Relaxed structures from a DFT study of an N vacancy near the interface of Si4O5N2 on Si(001)

They can include metastable forms and reference structures, such as a clean host or a free molecule. Learned potentials proposed many of the starting structures, and made any amorphous part.

A periodic cell (H12N43O108Si308, net moment 1 μB), relaxed in HSE06:
471
Lattice="11.5491 11.5491 0 -11.5491 11.5491 0 -0.5436 -0.5228 28.8671" pbc="T T T"
O -0.629 7.329 0.14
O -0.649 18.847 0.178
O -8.255 11.316 0.347
O 3.287 11.313 0.333
O -11.167 11.351 0.327
O 0.382 11.356 0.337
Si -1.258 11.399 0.538
Si 10.29 11.416 0.525
Si -2.244 3.831 0.569
O 5.132 6.035 0.602
Si -6.613 11.249 0.633
Si 4.93 11.246 0.611
Si -2.264 15.389 0.604
O 5.141 17.58 0.618
Si 2.196 3.568 0.657
Si -6.983 7.54 0.68
Si 4.563 7.548 0.652
Si 2.201 15.117 0.682
Si -6.366 14.845 0.828
Si 5.186 14.84 0.839
Si -2.064 7.455 0.994
Si 2.269 7.589 1.037
Si -2.095 19.002 1.006
Si -9.713 11.351 1.137
Si 1.838 11.352 1.14
Si 2.268 19.135 1.051
O 5.576 8.089 1.807
Si -1.99 13.333 1.833
Si 9.565 13.338 1.83
O -5.991 8.079 1.852
Si 1.795 5.525 2.039
Si -1.995 9.57 1.993
Si 9.546 9.578 1.981
Si -6.092 16.798 2.043
Si -6.069 13.014 2.135
Si 5.48 13.002 2.131
Si 5.466 16.79 2.056
Si 1.793 17.075 2.055
Si -2.163 5.519 2.218
Si -9.71 13.382 2.237
Si 1.843 13.377 2.25
Si -2.192 17.076 2.247
Si -6.018 9.667 2.3
Si 5.533 9.669 2.279
Si 1.812 9.424 2.395
Si 1.811 20.976 2.401
Si -3.972 13.27 3.271
Si 7.579 13.27 3.265
Si -0.191 1.86 3.422
Si -4.15 5.607 3.418
Si -0.148 5.556 3.434
Si -3.937 9.652 3.405
Si 7.608 9.657 3.398
Si -0.193 13.407 3.424
Si -0.158 17.109 3.439
Si -4.176 17.16 3.434
Si 3.645 5.564 3.518
Si -0.208 9.453 3.537
Si 3.649 17.112 3.527
Si -0.216 21.004 3.53
Si -7.852 13.275 3.635
Si 3.704 13.269 3.641
Si 3.693 9.563 3.74
Si -7.862 9.569 3.752
Si -4.049 7.609 4.712
Si 7.49 7.616 4.716
Si -4.058 15.199 4.742
Si 7.499 15.2 4.735
Si -0.191 7.493 4.822
Si -0.182 11.45 4.796
Si 11.363 11.45 4.792
Si -3.968 11.486 4.828
Si 7.58 11.488 4.825
Si -0.196 19.047 4.823
Si -0.17 3.703 4.867
Si 3.698 7.516 4.881
Si -7.849 15.235 4.921
Si 3.703 15.232 4.926
Si -0.174 15.252 4.868
Si 3.699 19.066 4.886
Si 3.647 11.443 5.057
Si -7.907 11.452 5.06
Si -2.139 7.533 6.14
Si -2.146 19.084 6.141
Si -2.134 3.7 6.165
Si 1.748 3.684 6.241
Si 1.737 7.534 6.193
Si -5.906 7.558 6.191
Si 5.636 7.561 6.193
Si -5.891 11.43 6.229
Si -2.071 11.446 6.198
Si 5.66 11.429 6.229
Si 9.476 11.446 6.196
Si -5.907 15.222 6.222
Si 1.748 15.232 6.24
Si 5.65 15.224 6.22
Si -2.138 15.25 6.167
Si 1.735 19.085 6.192
Si -9.881 11.438 6.26
Si 1.674 11.434 6.26
Si -2.124 5.63 7.54
Si -2.099 9.48 7.511
Si 1.714 9.475 7.54
Si 9.445 9.481 7.512
Si -2.13 17.181 7.541
Si 1.711 21.027 7.538
Si 1.724 1.784 7.618
Si -5.895 5.63 7.555
Si 1.748 5.629 7.582
Si -5.927 9.485 7.556
Si 5.619 9.485 7.559
Si -5.923 13.318 7.601
Si -2.095 13.345 7.575
Si 1.729 13.331 7.617
Si 5.631 13.321 7.598
Si 9.456 13.344 7.575
Si -5.903 17.178 7.554
Si 1.749 17.179 7.578
Si -4.006 5.637 8.945
Si -0.191 5.634 8.928
Si 3.699 5.637 8.917
Si -7.897 9.499 8.87
Si -4.003 9.494 8.909
Si -0.187 9.486 8.904
Si 3.653 9.498 8.877
Si 7.541 9.491 8.912
Si -7.87 13.307 8.925
Si -4.011 13.312 8.947
Si 3.686 13.307 8.924
Si 7.541 13.313 8.947
Si -4.016 17.184 8.945
Si -0.192 17.187 8.92
Si 3.703 17.186 8.913
Si -0.19 21.04 8.902
Si -0.185 1.785 8.963
Si -0.182 13.33 8.957
Si -7.882 7.6 10.25
Si -0.173 -0.157 10.312
Si -4.01 3.693 10.271
Si -0.171 3.702 10.3
Si -4.004 7.588 10.277
Si -0.166 7.588 10.273
Si 3.665 7.597 10.258
Si 7.533 7.583 10.28
Si -7.885 11.384 10.283
Si -4.016 11.392 10.32
Si -0.169 11.389 10.31
Si 3.667 11.385 10.286
Si 7.528 11.391 10.319
Si -7.867 15.234 10.261
Si -4.028 15.24 10.271
Si 3.696 15.234 10.258
Si -0.168 15.252 10.284
Si -0.171 19.141 10.267
Si -2.104 3.656 11.626
Si 1.773 3.667 11.641
Si -2.076 7.612 11.63
Si -5.954 7.668 11.596
Si 5.587 7.658 11.613
Si -5.953 15.245 11.621
Si -2.107 15.206 11.599
Si 1.778 15.217 11.624
Si 5.618 15.251 11.615
Si 1.751 19.115 11.644
Si -2.084 19.16 11.622
Si 1.754 7.558 11.656
Si -9.783 11.384 11.684
Si -5.976 11.393 11.655
Si -2.083 11.395 11.682
Si 1.769 11.38 11.683
Si 5.573 11.39 11.663
Si 9.458 11.4 11.681
Si -5.985 5.709 12.837
Si -2.06 17.168 12.832
Si -2.051 5.626 12.854
Si 5.54 5.695 12.856
Si 1.762 5.592 12.976
Si -5.988 13.32 12.997
Si -2.102 13.326 13.031
Si 1.753 13.313 13.042
Si 5.59 13.325 12.992
Si 1.765 17.145 12.95
Si -2.103 1.765 13.055
Si 1.75 1.76 13.058
Si -9.741 9.465 13.07
Si -5.917 9.526 13.098
Si -2.086 9.495 13.08
Si 1.811 9.461 13.076
Si 5.62 9.52 13.113
Si 9.446 9.498 13.066
Si -4.016 5.792 14.049
Si -4.022 17.319 14.035
Si -0.204 16.997 14.237
Si -0.201 5.459 14.274
Si 3.698 5.67 14.325
Si -4.07 13.293 14.344
Si 3.713 17.237 14.279
Si -0.183 1.717 14.435
Si -0.133 9.42 14.406
Si -0.183 13.281 14.413
Si 7.486 13.278 14.385
Si -7.868 13.362 14.427
Si 3.699 13.386 14.391
Si -0.153 20.976 14.381
Si 3.715 9.447 14.527
Si -7.821 9.462 14.505
Si -3.983 9.628 14.509
Si 7.559 9.617 14.515
Si -4.204 3.869 15.283
Si -4.198 15.407 15.285
Si -0.124 18.924 15.511
Si -0.099 7.377 15.576
Si -3.992 7.558 15.609
Si -4.012 19.083 15.584
Si 3.625 15.374 15.706
Si -0.265 3.616 15.838
Si 3.619 3.794 15.754
Si -7.791 7.48 15.845
Si -11.739 11.316 15.791
Si -0.183 11.34 15.78
Si -7.803 11.445 15.798
Si 3.777 11.473 15.756
Si -0.246 15.176 15.824
Si 3.736 7.462 15.898
Si -3.932 11.568 16.005
Si 7.608 11.524 16.06
H 1.72 13.409 16.73
Si -2.481 3.873 16.764
Si -2.039 7.094 16.819
Si -2.46 15.393 16.753
Si -5.907 15.971 16.795
Si 5.626 15.992 16.779
Si -2.055 18.614 16.766
Si -5.756 6.792 16.94
Si 5.792 6.775 16.943
Si 1.784 11.912 16.863
Si 1.705 18.448 16.883
Si 1.702 6.827 16.978
Si -9.797 11.711 16.991
H -9.811 13.211 17.013
Si 1.735 15.972 17.024
Si 1.706 4.333 17.075
Si -5.957 11.504 17.294
Si 5.556 11.495 17.321
N -2.249 5.437 17.437
Si -1.898 11.484 17.422
N -2.235 16.962 17.415
Si 9.67 11.497 17.459
O -3.258 2.765 17.779
O -3.199 14.275 17.788
O -6.166 10.105 18.187
O -2.318 10.111 18.17
O 5.262 10.105 18.203
O 1.398 19.368 18.214
O -5.466 15.471 18.332
O 6.021 15.48 18.323
O 1.403 7.659 18.369
O 9.469 10.216 18.433
N -5.879 12.876 18.421
N 5.636 12.878 18.432
N -1.783 19.175 18.399
O -1.331 1.096 18.526
O 6.298 6.943 18.498
O -5.271 6.95 18.504
N -1.747 7.625 18.475
O 2.085 15.422 18.537
O 1.954 3.685 18.574
Si -4.613 14.116 18.609
Si 6.888 14.137 18.601
O -1.298 12.416 18.652
Si -1.839 17.557 18.948
Si -1.846 5.993 18.986
Si 1.857 11.812 19.182
Si -2.242 9 19.345
Si -9.705 11.455 19.321
Si -2.169 20.478 19.405
O -0.446 5.355 19.497
O -8.118 8.661 19.536
Si -7.107 9.931 19.524
O -0.413 17.01 19.489
O 3.402 8.613 19.63
Si 4.351 9.934 19.568
N -7.987 11.425 19.57
N 3.509 11.467 19.622
Si 1.825 19.922 19.662
Si -7.005 12.841 19.77
Si 4.534 12.876 19.801
N 1.029 1.407 19.914
Si -4.426 7.04 19.888
Si 1.881 8.04 19.86
N 1.072 13.254 19.868
Si -4.401 18.601 19.875
Si -0.699 1.273 20.027
Si 1.897 2.934 20.017
N -3.774 8.641 20.017
N 7.788 8.664 19.986
N -10.359 9.971 20.029
Si 1.976 14.739 20.007
N -3.085 5.903 20.137
Si -0.509 12.567 20.104
O -4.126 13.826 20.115
O 7.381 13.843 20.105
N -3.051 17.477 20.127
O 1.148 9.283 20.564
O -1.337 9.526 20.607
N -8.08 14.017 20.551
N 3.517 14.135 20.554
O 1.554 6.686 20.743
O 1.358 18.699 20.686
O -1.172 20.55 20.735
O -6.138 9.714 20.797
O 5.383 9.721 20.796
O 7.53 11.226 20.826
Si 0.452 17.312 20.834
O -1.417 2.438 20.905
Si 0.426 5.49 20.863
H -5.425 6.815 20.935
H 6.152 6.836 20.928
O -3.968 11.225 20.855
O 10.592 11.495 20.896
O 1.207 4.049 21.032
Si 0.015 10.386 21.009
O 1.384 15.95 20.989
Si -4.539 9.723 21.081
Si 6.986 9.72 21.054
O -1.388 13.529 21.087
Si -4.514 12.71 21.248
Si 7.022 12.715 21.236
Si -0.095 21.712 21.163
N -6.19 12.675 21.318
N 5.342 12.701 21.351
Si -2.565 5.606 21.741
Si -2.508 17.151 21.721
N -0.825 5.813 22.037
N -0.79 17.459 22.046
H -8.642 12.009 22.071
H 2.838 12.177 22.072
Si -7.678 13.112 22.052
Si 3.866 13.218 22.067
O -2.757 15.599 22.082
O -2.944 4.112 22.215
Si -2.314 2.631 22.266
Si -2.295 14.075 22.319
O -3.653 13.2 22.524
O 7.971 13.175 22.458
O -3.478 6.654 22.574
O -4.261 9.23 22.608
O 7.298 9.191 22.566
O 0.443 10.72 22.579
O -3.487 18.125 22.579
O -11.004 10.353 22.654
Si 7.211 7.748 23.298
Si -4.35 7.782 23.325
O -5.936 7.402 23.379
O 5.625 7.375 23.353
O -1.408 2.422 23.577
O -7.603 13.562 23.618
O 3.962 13.635 23.643
Si -0.614 6.135 23.72
O -1.455 13.955 23.676
H 1.31 16.357 23.727
Si -0.603 17.712 23.741
H 1.188 4.658 23.758
O -0.782 7.722 24.048
Si -10.554 10.881 24.149
Si 0.975 10.977 24.118
O -0.784 19.286 24.12
N 0.837 5.434 24.302
O -8.336 8.072 24.349
O 3.233 8.069 24.287
O 2.49 11.548 24.333
N 0.842 17.012 24.338
H -4.474 4.349 24.376
O -9.057 11.49 24.365
H -4.463 15.876 24.392
O -1.927 5.518 24.463
O -1.918 17.061 24.454
O 0.028 0.534 24.612
Si -6.858 7.496 24.705
Si 4.701 7.49 24.675
O 0.048 12.123 24.77
N -3.745 7.735 24.926
Si -7.976 12.586 24.905
Si 3.576 12.623 24.9
N -3.743 19.279 24.906
Si -1.074 1.655 24.954
N 0.868 9.487 24.976
Si -1.096 13.211 25.051
N 0.869 21.028 25.119
N -4.446 4.942 25.191
N -4.438 16.489 25.192
Si -3.179 6.083 25.324
Si -0.648 8.76 25.294
Si -3.17 17.631 25.317
O -6.949 6.018 25.398
O 4.605 6.019 25.383
O -1.773 9.908 25.438
O -6.657 11.805 25.426
O 4.894 11.825 25.405
Si -0.652 20.308 25.374
Si 2.18 8.509 25.456
O 9.77 9.905 25.473
Si -9.364 8.497 25.55
O 9.207 12.461 25.635
O -2.362 12.454 25.709
N -6.195 8.609 25.835
N 5.355 8.613 25.805
Si 1.34 5.553 25.948
O -0.544 2.774 25.983
Si -4.516 8.819 26.042
Si 7.035 8.827 26.017
N -4.296 10.539 26.039
N 7.251 10.552 26.024
Si 1.34 17.102 25.988
O 1.785 7.092 26.147
O -8.513 13.523 26.109
O 3.037 13.523 26.131
O -0.605 14.356 26.058
Si -5.816 5.141 26.19
Si -5.814 16.693 26.182
O 1.806 18.628 26.236
Si -2.665 10.979 26.287
Si 8.879 11.01 26.272
O 2.473 4.485 26.395
O 2.469 16.028 26.417
O 2.926 9.384 26.582
Si 5.9 11.464 26.642
O -0.645 7.925 26.678
O -8.606 9.379 26.658
Si -5.641 11.457 26.659
N -6.453 15.225 26.805
N 5.093 15.224 26.817
O -0.65 19.484 26.759
N -2.673 6.177 26.94
N -2.674 17.731 26.938
N -0.001 5.264 26.999
Si -8.15 14.847 27.009
Si 3.398 14.846 27.029
N 0 16.822 27.034
Si 4.407 9.101 27.142
Si -7.117 9.096 27.187
Si -0.403 3.624 27.344
O -5.098 12.837 27.308
O 6.449 12.836 27.307
O -5.245 6.024 27.439
Si -1.082 6.537 27.406
Si -0.409 15.196 27.408
O -5.252 17.581 27.431
Si -1.091 18.079 27.444
O 7.434 8.384 27.534
O -4.114 8.377 27.557
N -6.47 10.532 27.891
N 5.056 10.532 27.86
O -2.347 10.932 27.878
O 9.196 11.004 27.866
Si -5.479 14.295 27.936
Si 6.066 14.291 27.942
Si -3.922 18.358 27.94
Si -3.916 6.799 27.95
O 0.711 2.856 28.214
O -7.202 7.894 28.244
O 4.307 7.9 28.204
O 0.71 14.403 28.244
O -1.673 3.596 28.308
O -1.653 15.21 28.404
O -4.122 3.408 28.498
H 1.22 7.295 28.54
O -4.111 14.953 28.486
H 1.207 18.844 28.561
N -8.365 14.542 28.724
N 3.185 14.542 28.743

A periodic cell (H12N43O108Si308, charge -1), relaxed in HSE06:
471
Lattice="11.5491 11.5491 0 -11.5491 11.5491 0 -0.5436 -0.5228 28.8671" pbc="T T T"
O -0.618 7.349 0.123
O -0.643 18.846 0.172
O -8.247 11.319 0.345
O 3.291 11.314 0.336
O -11.159 11.351 0.33
O 0.387 11.359 0.335
Si -1.255 11.403 0.526
Si 10.298 11.417 0.526
Si 2.196 3.575 0.649
Si -2.233 3.84 0.563
O 5.132 6.041 0.598
Si 4.564 7.556 0.649
Si -6.605 11.252 0.628
Si 4.934 11.252 0.61
Si -2.256 15.388 0.588
O 5.152 17.584 0.617
Si -6.974 7.543 0.674
Si 2.205 15.123 0.678
Si -6.367 14.849 0.821
Si 5.189 14.848 0.84
Si -2.052 7.464 0.979
Si 2.271 7.593 1.035
Si -2.087 19.003 1.004
Si 2.277 19.138 1.046
Si -9.704 11.354 1.138
Si 1.841 11.356 1.139
O 5.58 8.094 1.803
Si -1.987 13.335 1.826
Si 9.571 13.344 1.825
O -5.99 8.082 1.854
Si 1.798 5.529 2.037
Si -1.99 9.574 1.986
Si 9.553 9.578 1.981
Si -6.089 16.801 2.037
Si -6.066 13.018 2.13
Si 5.482 13.007 2.13
Si 5.473 16.795 2.057
Si 1.8 17.079 2.054
Si -2.153 5.53 2.21
Si -9.706 13.387 2.232
Si 1.847 13.382 2.248
Si -2.18 17.072 2.237
Si -6.013 9.67 2.299
Si 5.538 9.673 2.277
Si 1.814 9.427 2.395
Si 1.818 20.977 2.399
Si -3.969 13.272 3.267
Si 7.583 13.272 3.262
Si -0.187 1.861 3.42
Si -4.141 5.61 3.414
Si -0.144 5.56 3.434
Si -3.932 9.652 3.402
Si 7.612 9.656 3.397
Si -0.191 13.408 3.421
Si -0.152 17.109 3.439
Si -4.167 17.158 3.424
Si 3.649 5.565 3.515
Si -0.208 9.454 3.535
Si 3.655 17.114 3.527
Si -0.21 21.004 3.53
Si -7.849 13.277 3.632
Si 3.707 13.271 3.641
Si 3.696 9.564 3.738
Si -7.857 9.57 3.752
Si -4.045 7.609 4.712
Si 7.493 7.613 4.712
Si -4.056 15.2 4.739
Si 7.503 15.202 4.733
Si -0.19 7.495 4.823
Si -3.966 11.487 4.825
Si -0.182 11.45 4.795
Si 7.582 11.488 4.823
Si 11.365 11.45 4.792
Si -0.194 19.046 4.823
Si -0.169 3.704 4.866
Si 3.699 7.516 4.88
Si -7.848 15.236 4.92
Si 3.705 15.233 4.926
Si -0.172 15.251 4.867
Si 3.702 19.067 4.888
Si 3.648 11.443 5.057
Si -7.906 11.454 5.058
Si -2.139 7.532 6.143
Si -2.145 19.082 6.141
Si -2.133 3.698 6.167
Si 1.748 3.684 6.24
Si 1.738 7.534 6.193
Si -5.903 7.556 6.192
Si 5.639 7.558 6.191
Si -5.89 11.428 6.227
Si -2.071 11.446 6.198
Si 5.661 11.427 6.229
Si 9.477 11.444 6.196
Si -5.905 15.221 6.221
Si -2.138 15.249 6.167
Si 1.748 15.23 6.241
Si 5.652 15.223 6.219
Si 1.736 19.083 6.193
Si -9.88 11.437 6.259
Si 1.674 11.433 6.26
Si -2.126 5.627 7.543
Si -2.1 9.479 7.513
Si 1.713 9.474 7.542
Si 9.442 9.479 7.513
Si -2.132 17.179 7.543
Si 1.71 21.024 7.538
Si 1.723 1.782 7.618
Si -5.895 5.627 7.557
Si 1.746 5.629 7.582
Si -5.926 9.483 7.556
Si 5.618 9.483 7.559
Si -5.923 13.317 7.6
Si -2.095 13.343 7.577
Si 1.728 13.328 7.618
Si 5.63 13.319 7.599
Si 9.454 13.341 7.577
Si -5.904 17.177 7.555
Si 1.748 17.176 7.58
Si -0.193 5.631 8.93
Si 3.696 5.636 8.918
Si -7.898 9.494 8.869
Si -4.004 9.491 8.912
Si -0.188 9.484 8.908
Si 3.651 9.495 8.879
Si 7.538 9.488 8.916
Si -7.871 13.303 8.924
Si -4.012 13.309 8.949
Si 3.684 13.302 8.926
Si -4.019 17.181 8.948
Si -0.194 17.181 8.922
Si 3.702 17.18 8.914
Si -0.193 21.035 8.903
Si -0.186 1.781 8.964
Si -4.008 5.631 8.951
Si -0.183 13.327 8.961
Si 7.538 13.308 8.952
Si -0.178 -0.162 10.313
Si -4.017 3.685 10.28
Si -0.175 3.697 10.302
Si -7.886 7.594 10.25
Si -4.006 7.583 10.281
Si -0.17 7.585 10.277
Si 3.659 7.594 10.262
Si 7.525 7.58 10.286
Si -7.889 11.378 10.282
Si -4.017 11.388 10.324
Si -0.17 11.386 10.316
Si 3.662 11.38 10.291
Si 7.521 11.386 10.326
Si -7.871 15.231 10.258
Si -4.031 15.236 10.275
Si -0.17 15.248 10.289
Si 3.692 15.228 10.261
Si -0.176 19.136 10.268
Si -2.107 3.649 11.632
Si 1.77 3.66 11.64
Si -2.078 7.608 11.637
Si -5.959 7.659 11.597
Si 5.578 7.656 11.622
Si -5.96 15.244 11.621
Si -2.11 15.198 11.605
Si 1.776 15.209 11.63
Si 5.608 15.234 11.626
Si 1.746 19.106 11.646
Si -2.089 19.154 11.624
Si 1.748 7.558 11.663
Si -9.787 11.375 11.683
Si -5.981 11.387 11.655
Si -2.085 11.39 11.689
Si 1.766 11.375 11.693
Si 5.565 11.382 11.674
Si 9.453 11.393 11.685
Si -5.995 5.698 12.837
Si -2.064 17.162 12.835
Si -2.052 5.62 12.859
Si 5.53 5.691 12.863
Si 1.758 5.586 12.974
Si -5.997 13.317 12.993
Si -2.102 13.32 13.041
Si 5.57 13.31 13.014
Si 1.759 17.137 12.957
Si -2.112 1.756 13.062
Si 1.742 1.752 13.056
Si -9.748 9.455 13.072
Si -5.921 9.517 13.097
Si -2.085 9.49 13.09
Si 1.801 9.457 13.091
Si 5.602 9.515 13.13
Si 9.438 9.489 13.071
Si 1.751 13.309 13.052
Si -4.024 5.78 14.043
Si -4.029 17.314 14.037
Si -0.211 16.985 14.245
Si -0.199 5.45 14.278
Si 3.686 5.668 14.332
Si -4.082 13.288 14.338
Si 3.707 17.224 14.287
Si -0.188 1.704 14.437
Si -0.138 9.427 14.43
Si -0.18 13.267 14.425
Si 7.475 13.263 14.393
Si -7.878 13.355 14.425
Si 3.681 13.358 14.425
Si -0.16 20.961 14.383
Si -7.826 9.449 14.503
Si -3.989 9.627 14.509
Si 7.549 9.609 14.52
Si 3.697 9.45 14.555
Si -4.218 3.86 15.282
Si -4.209 15.401 15.283
Si -0.13 18.911 15.521
Si -0.094 7.368 15.58
Si -3.997 7.548 15.596
Si -4.021 19.074 15.587
Si 3.612 15.361 15.717
Si -0.274 3.601 15.839
Si 3.601 3.787 15.752
Si -11.751 11.301 15.792
Si -0.169 11.349 15.808
Si -7.811 11.434 15.79
Si 3.711 11.46 15.819
Si -0.256 15.161 15.831
Si -7.794 7.468 15.851
Si 3.717 7.455 15.915
Si -3.935 11.571 15.999
Si 7.583 11.509 16.072
Si -2.495 3.85 16.762
Si -2.045 7.068 16.797
Si -2.475 15.38 16.758
Si -5.925 15.966 16.786
Si 5.616 15.988 16.783
Si -2.066 18.601 16.773
Si -5.75 6.79 16.942
Si 5.78 6.771 16.948
H 1.719 13.348 16.852
Si 1.701 18.423 16.888
Si 1.687 6.816 17.018
Si -9.803 11.678 16.99
Si 1.746 11.852 17.025
H -9.819 13.178 17.027
Si 1.72 15.945 17.038
Si 1.692 4.318 17.087
Si -5.962 11.488 17.281
Si 5.526 11.473 17.342
N -2.251 5.414 17.426
Si -1.905 11.505 17.423
N -2.252 16.95 17.419
Si 9.652 11.475 17.459
O -3.279 2.741 17.767
O -3.233 14.277 17.788
O -2.347 10.078 18.055
O -6.18 10.079 18.159
O 5.256 10.083 18.227
O 1.403 19.343 18.221
O -5.506 15.457 18.322
O 6.013 15.473 18.321
N -1.74 7.606 18.435
O 1.398 7.622 18.417
O 9.465 10.195 18.437
N -5.889 12.851 18.42
N 5.62 12.864 18.438
N -1.797 19.159 18.405
O -1.344 1.075 18.522
O 6.298 6.932 18.5
O -5.242 6.968 18.497
O 2.05 15.401 18.548
O 1.938 3.645 18.575
Si -4.643 14.111 18.608
Si 6.868 14.121 18.6
O -1.362 12.427 18.665
Si -1.829 5.984 18.969
Si -1.853 17.54 18.955
Si -2.178 9.022 19.279
Si -9.705 11.409 19.318
Si 1.747 11.656 19.389
Si -2.176 20.46 19.414
O -0.443 5.321 19.486
O -8.11 8.628 19.549
Si -7.096 9.898 19.514
O -0.424 16.999 19.485
O 3.387 8.591 19.65
Si 4.329 9.916 19.593
N -7.987 11.385 19.572
N 3.499 11.44 19.646
Si 1.831 19.885 19.673
Si -7.01 12.804 19.772
Si 4.498 12.848 19.801
N 1.023 1.352 19.903
Si -4.378 7.071 19.872
Si 1.895 7.943 19.932
N 1.012 13.221 19.899
Si -4.412 18.594 19.885
Si -0.706 1.237 20.022
Si 1.884 2.878 20.011
N -3.702 8.66 20
N 7.782 8.654 20.004
N -10.357 9.932 20.037
Si 1.926 14.675 20.007
N -3.065 5.908 20.126
O 7.375 13.847 20.102
O -4.18 13.853 20.125
N -3.064 17.465 20.135
Si -0.622 12.598 20.195
O -1.206 9.598 20.418
N -8.089 13.979 20.544
N 3.49 14.114 20.55
O 1.667 6.492 20.704
O 1.357 18.663 20.692
O -1.174 20.522 20.742
O 1.102 8.983 20.817
O -6.095 9.691 20.762
O 5.378 9.695 20.814
O -3.956 11.243 20.845
O 7.517 11.231 20.802
Si 0.444 17.274 20.833
O -1.42 2.403 20.899
Si 0.443 5.417 20.851
H 6.139 6.82 20.933
H -5.379 6.869 20.924
Si 0.208 10.427 20.865
O 10.583 11.461 20.891
O 1.155 3.942 21.04
O -1.468 13.762 21.019
O 1.361 15.914 20.992
Si -4.494 9.729 21.052
Si 6.978 9.727 21.056
Si 7.006 12.717 21.229
Si -0.095 21.684 21.166
N -6.2 12.64 21.324
Si -4.522 12.716 21.251
N 5.332 12.703 21.351
Si -2.547 5.6 21.726
Si -2.528 17.169 21.737
N -0.805 5.793 22.022
Si -7.686 13.088 22.049
N -0.8 17.436 22.045
H -8.652 11.988 22.081
H 2.84 12.174 22.101
Si 3.857 13.222 22.067
O -2.933 4.105 22.196
O -2.874 15.664 22.193
Si -2.318 2.618 22.254
Si -2.34 14.145 22.321
O 0.6 10.78 22.493
O -3.669 13.218 22.525
O 7.963 13.168 22.451
O -3.461 6.643 22.572
O -4.237 9.228 22.584
O 7.304 9.24 22.583
O -3.458 18.202 22.576
O -11.003 10.347 22.656
Si -4.333 7.784 23.303
Si 7.226 7.796 23.308
O -5.923 7.411 23.368
O 5.645 7.4 23.36
O -1.414 2.415 23.569
O -7.609 13.557 23.611
O 3.972 13.655 23.643
H 1.222 4.676 23.741
Si -0.599 6.136 23.7
O -1.468 13.978 23.658
H 1.291 16.334 23.729
Si -0.599 17.714 23.733
O -0.78 7.72 24.034
Si 1.016 10.991 24.04
Si -10.551 10.88 24.149
O -0.767 19.295 24.1
N 0.85 5.436 24.292
O -8.326 8.075 24.348
O 3.248 8.085 24.275
N 0.847 17.014 24.33
H -4.463 4.356 24.368
O -9.052 11.486 24.373
O 2.521 11.554 24.359
H -4.463 15.917 24.366
O -1.909 5.517 24.453
O -1.91 17.086 24.47
O 0.035 0.538 24.609
Si -6.843 7.504 24.695
Si 4.71 7.506 24.671
O 0.058 12.12 24.701
Si -1.069 1.659 24.947
N -3.736 7.74 24.91
N 0.878 9.503 24.931
Si -7.974 12.588 24.903
Si 3.596 12.64 24.898
N -3.732 19.303 24.92
Si -1.073 13.21 25.009
N 0.876 21.03 25.124
N -4.431 4.947 25.186
N -4.436 16.507 25.184
Si -3.162 6.091 25.306
Si -0.631 8.774 25.262
Si -3.17 17.649 25.32
O -6.933 6.027 25.392
O 4.608 6.033 25.377
Si 2.182 8.53 25.43
O -1.768 9.909 25.423
O -6.653 11.812 25.427
O 4.922 11.854 25.408
Si -0.646 20.306 25.364
Si -9.356 8.498 25.548
O 9.782 9.91 25.47
O 9.219 12.466 25.642
O -2.334 12.462 25.697
N -6.181 8.618 25.826
N 5.358 8.624 25.811
Si 1.351 5.567 25.935
O -0.538 2.784 25.972
Si -4.5 8.83 26.025
Si 7.037 8.838 26.033
N -4.284 10.551 26.029
N 7.261 10.56 26.038
O -0.56 14.342 26.029
Si 1.341 17.104 25.98
O 1.796 7.107 26.128
O -8.509 13.53 26.105
O 3.056 13.535 26.136
Si -5.8 5.149 26.184
Si -5.812 16.705 26.174
O 1.806 18.63 26.231
Si -2.648 10.988 26.269
Si 8.891 11.012 26.272
O 2.481 4.497 26.391
O 2.477 16.038 26.418
O 2.923 9.395 26.571
Si 5.911 11.478 26.648
O -0.626 7.943 26.656
O -8.594 9.374 26.659
Si -5.629 11.464 26.653
O -0.653 19.474 26.744
N -6.45 15.234 26.799
N 5.105 15.237 26.82
N -2.659 6.192 26.924
N -2.679 17.732 26.944
N 0.01 5.279 26.988
Si -8.147 14.856 27.001
Si 3.409 14.858 27.027
N 0 16.816 27.026
Si 4.4 9.115 27.137
Si -7.102 9.098 27.18
Si -0.398 3.639 27.331
O -5.09 12.846 27.305
O 6.463 12.844 27.326
O -5.231 6.032 27.434
Si -1.067 6.559 27.386
Si -0.402 15.182 27.383
O -5.255 17.588 27.43
Si -1.092 18.072 27.436
O -4.101 8.388 27.542
O 7.431 8.39 27.551
Si -3.9 6.811 27.934
N -6.459 10.536 27.887
N 5.055 10.543 27.858
O -2.337 10.939 27.865
O 9.21 11.002 27.866
Si -5.479 14.303 27.929
Si 6.073 14.303 27.946
Si -3.925 18.361 27.945
O 0.711 2.869 28.207
O -7.183 7.898 28.241
O 4.299 7.916 28.205
O 0.71 14.406 28.246
O -1.67 3.608 28.295
O -1.664 15.178 28.359
O -4.118 3.423 28.506
H 1.23 7.298 28.535
O -4.12 14.966 28.495
H 1.211 18.845 28.558
N -8.365 14.548 28.718
N 3.19 14.554 28.743
